Relaxed crystal structures

TlCoF5 (C2/c), relaxed in r2SCAN+U:
{"group": "C2/c", "cell": {"a": 8.942, "b": 6.576, "c": 7.555, "beta": 114.72}, "sites": [["Tl", "4e", 0, 0.4478, 0.25], ["Co", "4a", 0, 0, 0], ["F", "4e", 0, 0.099, 0.25], ["F", "8f", 0.0213, 0.3069, 0.9672], ["F", "8f", 0.2443, 0.0524, 0.633]]}

Co3MnF12 (C2/c), relaxed in r2SCAN+U:
{"group": "C2/c", "cell": {"a": 10.748, "b": 9.863, "c": 7.26, "beta": 94.15}, "sites": [["Mn", "4c", 0.25, 0.25, 0], ["Co", "4d", 0.25, 0.25, 0.5], ["Co", "4a", 0, 0, 0], ["Co", "4b", 0, 0.5, 0], ["F", "4e", 0, 0.5597, 0.25], ["F", "4e", 0, 0.066, 0.25], ["F", "8f", 0.2513, 0.1874, 0.2422], ["F", "8f", 0.4123, 0.3511, 0.0669], ["F", "8f", 0.1565, 0.3998, 0.063], ["F", "8f", 0.9051, 0.3502, 0.0592], ["F", "8f", 0.6594, 0.3996, 0.0574]]}

Co3MnF12 (C2/c), relaxed in HSE06:
{"group": "C2/c", "cell": {"a": 10.642, "b": 10.376, "c": 7.471, "beta": 91.89}, "sites": [["Mn", "4c", 0.25, 0.25, 0], ["Co", "4d", 0.25, 0.25, 0.5], ["Co", "4a", 0, 0, 0], ["Co", "4b", 0, 0.5, 0], ["F", "4e", 0, 0.5452, 0.25], ["F", "4e", 0, 0.0436, 0.25], ["F", "8f", 0.2475, 0.2042, 0.2311], ["F", "8f", 0.3906, 0.3443, 0.0469], ["F", "8f", 0.1543, 0.3896, 0.0472], ["F", "8f", 0.9002, 0.3628, 0.0439], ["F", "8f", 0.6392, 0.4023, 0.0402]]}

NiCo3F12 (C2/c), relaxed in r2SCAN+U:
{"group": "C2/c", "cell": {"a": 10.645, "b": 9.722, "c": 7.184, "beta": 94.42}, "sites": [["Ni", "4c", 0.25, 0.25, 0], ["Co", "4d", 0.25, 0.25, 0.5], ["Co", "4a", 0, 0, 0], ["Co", "4b", 0, 0.5, 0], ["F", "4e", 0, 0.5635, 0.25], ["F", "4e", 0, 0.0691, 0.25], ["F", "8f", 0.2529, 0.185, 0.2394], ["F", "8f", 0.4097, 0.3493, 0.0659], ["F", "8f", 0.1591, 0.3994, 0.0661], ["F", "8f", 0.9067, 0.3482, 0.0636], ["F", "8f", 0.66, 0.4014, 0.0606]]}

Co3MnF12 (P-1), relaxed in r2SCAN+U:
{"group": "P-1", "cell": {"a": 5.348, "b": 4.957, "c": 7.237, "alpha": 88.85, "beta": 94.62, "gamma": 89.83}, "sites": [["Mn", "1a", 0, 0, 0], ["Co", "1e", 0.5, 0.5, 0], ["Co", "1b", 0, 0, 0.5], ["Co", "1h", 0.5, 0.5, 0.5], ["F", "2i", 0.0005, 0.8736, 0.2394], ["F", "2i", 0.4977, 0.6202, 0.2591], ["F", "2i", 0.2941, 0.17, 0.0579], ["F", "2i", 0.8289, 0.2977, 0.0599], ["F", "2i", 0.3067, 0.8128, 0.5617], ["F", "2i", 0.8143, 0.6996, 0.5591]]}

Co3MnF12 (P-1), relaxed in r2SCAN+U:
{"group": "P-1", "cell": {"a": 5.313, "b": 4.971, "c": 14.505, "alpha": 89.39, "beta": 94.29, "gamma": 89.93}, "sites": [["Mn", "2i", 0.7487, 0.7519, 0.8747], ["Co", "2i", 0.2496, 0.2523, 0.8755], ["Co", "2i", 0.7495, 0.7525, 0.6245], ["Co", "2i", 0.2492, 0.2526, 0.6255], ["F", "2i", 0.7476, 0.6245, 0.9923], ["F", "2i", 0.7483, 0.8795, 0.7557], ["F", "2i", 0.2471, 0.1365, 0.7455], ["F", "2i", 0.7516, 0.6326, 0.4969], ["F", "2i", 0.0447, 0.9235, 0.9048], ["F", "2i", 0.4523, 0.5816, 0.8452], ["F", "2i", 0.5755, 0.0477, 0.9068], ["F", "2i", 0.9233, 0.4571, 0.8434], ["F", "2i", 0.0587, 0.5679, 0.6549], ["F", "2i", 0.4408, 0.9398, 0.5952], ["F", "2i", 0.5625, 0.4524, 0.6545], ["F", "2i", 0.9345, 0.0559, 0.5963]]}
